Relaxed structures: P42/mnm RuO2(110) on P63/mmc Sm(0001)

4 cells of RuO2(110) on 7 of Sm(0001), with [001] along [1-100]; the film is strained by +1.1% and +0.6% in the plane and −0.2% along its normal. The learned potential PET-MAD placed the film on the substrate, for up to three pairs of terminations. DFT then relaxed up to 6 Å on each side of the interface, with the rest of the substrate held and the rest of the film rigid, and the same atoms of each slab alone.

The interface (64 O, 32 Ru and 28 Sm atoms), relaxed in r2SCAN+rVV10:
124
Lattice="0 6.2897 0 -12.7097 -3.1448 0 0 0 35.84" pbc="T T F"
Sm -12.708 -1.056 7.023
Sm -9.077 -1.056 7.023
Sm -5.445 -1.056 7.023
Sm -10.892 2.089 7.023
Sm -7.261 2.089 7.023
Sm -3.63 2.089 7.023
Sm -1.814 5.234 7.023
Sm -12.704 -3.144 9.808
Sm -10.889 0.001 9.808
Sm -7.257 0.001 9.808
Sm -3.626 0.001 9.808
Sm -9.073 3.146 9.808
Sm -5.442 3.146 9.808
Sm -1.81 3.146 9.808
Sm -12.693 0.982 12.603
Sm -10.761 -2.054 12.73
Sm -5.503 1.103 12.71
Sm -1.882 1.082 12.738
Sm -7.163 4.248 12.7
Sm -3.554 4.231 12.743
Sm -9.129 1.098 12.756
Sm -12.626 3.058 15.542
Sm -10.981 -0.102 16.063
Sm -7.623 -0.118 16.063
Sm -3.905 -0.108 16.079
Sm -8.64 3.035 16.139
Sm -5.009 3.024 16.076
Sm -1.658 3.051 16.057
O -12.682 -1.571 16.939
O -12.679 1.359 16.92
O -6.384 1.487 17.014
O -6.397 4.554 17.009
O -1.94 -0.111 18.159
O -10.741 3.036 18.155
Ru -9.53 -1.673 18.285
O -10.751 -0.109 18.335
O -4.395 -0.114 18.298
Ru -9.531 1.454 18.277
Ru -3.151 1.472 18.255
O -4.413 3.037 18.346
O -1.924 3.034 18.327
Ru -3.149 4.595 18.252
O -8.272 -0.108 18.369
Ru -12.697 3.039 18.391
O -8.299 3.033 18.379
Ru -12.692 -0.106 18.481
Ru -6.323 -0.115 18.516
Ru -6.365 3.029 18.526
O -12.699 -1.704 19.605
O -12.699 1.489 19.604
O -6.329 1.452 19.66
O -6.331 4.609 19.66
O -9.526 -1.676 20.334
O -9.526 1.464 20.333
O -3.178 1.466 20.323
O -3.179 4.611 20.324
Ru -12.704 -1.685 21.546
O -11.471 -0.108 21.532
Ru -9.527 -0.106 21.525
Ru -3.184 -0.108 21.509
O -1.233 -0.105 21.53
Ru -12.704 1.472 21.546
O -11.466 3.037 21.539
Ru -9.513 3.037 21.514
Ru -3.173 3.038 21.515
O -1.228 3.04 21.521
O -7.584 -0.108 21.561
O -5.115 -0.111 21.563
Ru -6.347 1.461 21.575
O -7.58 3.037 21.558
O -5.112 3.034 21.561
Ru -6.347 4.608 21.574
O -9.527 -1.68 22.757
O -9.527 1.465 22.757
O -3.172 1.465 22.757
O -3.172 4.61 22.757
O -12.708 -1.678 23.467
O -12.708 1.466 23.467
O -6.353 1.466 23.467
O -6.353 4.611 23.467
Ru -9.532 -1.679 24.703
Ru -12.708 -0.107 24.676
O -10.755 -0.106 24.687
O -8.308 -0.105 24.691
Ru -6.354 -0.107 24.676
O -4.401 -0.106 24.687
O -1.953 -0.105 24.691
Ru -9.532 1.466 24.703
Ru -3.177 1.466 24.703
Ru -12.708 3.038 24.676
O -10.755 3.039 24.687
O -8.308 3.039 24.691
Ru -6.354 3.038 24.676
O -4.401 3.039 24.687
O -1.953 3.039 24.691
Ru -3.177 4.611 24.703
O -12.707 -1.681 25.877
O -12.707 1.464 25.877
O -6.352 1.464 25.877
O -6.352 4.609 25.877
O -9.533 -1.681 26.638
O -9.533 1.464 26.638
O -3.178 1.464 26.638
O -3.178 4.609 26.638
Ru -6.358 1.461 27.746
Ru -0.003 1.461 27.746
Ru -6.358 4.606 27.746
Ru -0.003 4.606 27.746
O -11.509 -0.109 27.888
Ru -9.535 -0.109 27.918
O -7.56 -0.111 27.884
O -5.154 -0.109 27.888
Ru -3.18 -0.109 27.918
O -1.206 -0.111 27.884
O -11.509 3.036 27.888
Ru -9.535 3.036 27.918
O -7.56 3.034 27.884
O -5.154 3.036 27.888
Ru -3.18 3.036 27.918
O -1.206 3.034 27.884
O -9.536 -1.681 28.997
O -9.536 1.464 28.997
O -3.181 1.464 28.997
O -3.181 4.609 28.997

The strained slab of P42/mnm RuO2(110) alone (64 O and 32 Ru atoms), relaxed in r2SCAN+rVV10:
96
Lattice="0 6.2897 0 -12.7097 -3.1448 0 0 0 25.6" pbc="T T F"
O -12.558 -1.599 6.931
O -12.558 1.546 6.931
O -6.204 1.546 6.931
O -6.204 4.691 6.931
Ru -12.557 -0.026 7.992
O -10.585 -0.027 8.048
O -8.174 -0.027 8.049
Ru -6.202 -0.026 7.992
O -4.23 -0.027 8.048
O -1.82 -0.027 8.049
Ru -12.557 3.119 7.992
O -10.585 3.117 8.048
O -8.174 3.118 8.049
Ru -6.202 3.118 7.992
O -4.23 3.117 8.048
O -1.82 3.118 8.049
Ru -9.38 -1.599 8.186
Ru -9.38 1.545 8.186
Ru -3.025 1.545 8.186
Ru -3.025 4.69 8.186
O -12.557 -1.599 9.288
O -12.557 1.546 9.288
O -6.202 1.546 9.288
O -6.202 4.691 9.288
O -9.379 -1.599 10.041
O -9.379 1.546 10.041
O -3.024 1.546 10.041
O -3.024 4.691 10.041
Ru -12.556 -1.598 11.208
O -11.329 -0.026 11.219
Ru -9.378 -0.026 11.242
O -7.428 -0.025 11.217
O -4.974 -0.026 11.219
Ru -3.023 -0.026 11.242
O -1.073 -0.024 11.217
Ru -12.556 1.547 11.208
Ru -6.201 1.547 11.208
O -11.329 3.119 11.219
Ru -9.378 3.119 11.242
O -7.428 3.12 11.217
O -4.974 3.119 11.219
Ru -3.023 3.119 11.242
O -1.073 3.12 11.217
Ru -6.201 4.692 11.208
O -9.377 -1.598 12.446
O -9.377 1.547 12.446
O -3.022 1.547 12.446
O -3.022 4.691 12.446
O -12.558 -1.597 13.156
O -12.558 1.548 13.156
O -6.203 1.548 13.156
O -6.203 4.693 13.156
Ru -9.382 -1.597 14.392
Ru -12.559 -0.025 14.365
O -10.606 -0.024 14.376
O -8.158 -0.024 14.38
Ru -6.204 -0.025 14.365
O -4.251 -0.024 14.376
O -1.803 -0.024 14.38
Ru -9.382 1.548 14.392
Ru -3.027 1.548 14.392
Ru -12.559 3.119 14.365
O -10.606 3.121 14.376
O -8.158 3.121 14.38
Ru -6.204 3.119 14.365
O -4.251 3.121 14.376
O -1.803 3.121 14.38
Ru -3.027 4.693 14.392
O -12.557 -1.599 15.566
O -12.557 1.546 15.566
O -6.202 1.546 15.566
O -6.202 4.691 15.566
O -9.383 -1.599 16.327
O -9.383 1.545 16.327
O -3.028 1.545 16.327
O -3.028 4.69 16.327
Ru -12.563 -1.602 17.435
Ru -12.563 1.543 17.435
Ru -6.208 1.543 17.435
Ru -6.208 4.688 17.435
O -11.359 -0.027 17.577
Ru -9.385 -0.027 17.607
O -7.411 -0.03 17.573
O -5.004 -0.027 17.577
Ru -3.03 -0.027 17.607
O -1.056 -0.029 17.573
O -11.359 3.118 17.577
Ru -9.385 3.118 17.607
O -7.411 3.115 17.573
O -5.004 3.118 17.577
Ru -3.03 3.118 17.607
O -1.056 3.115 17.573
O -9.386 -1.599 18.686
O -9.386 1.545 18.686
O -3.031 1.545 18.686
O -3.031 4.69 18.686
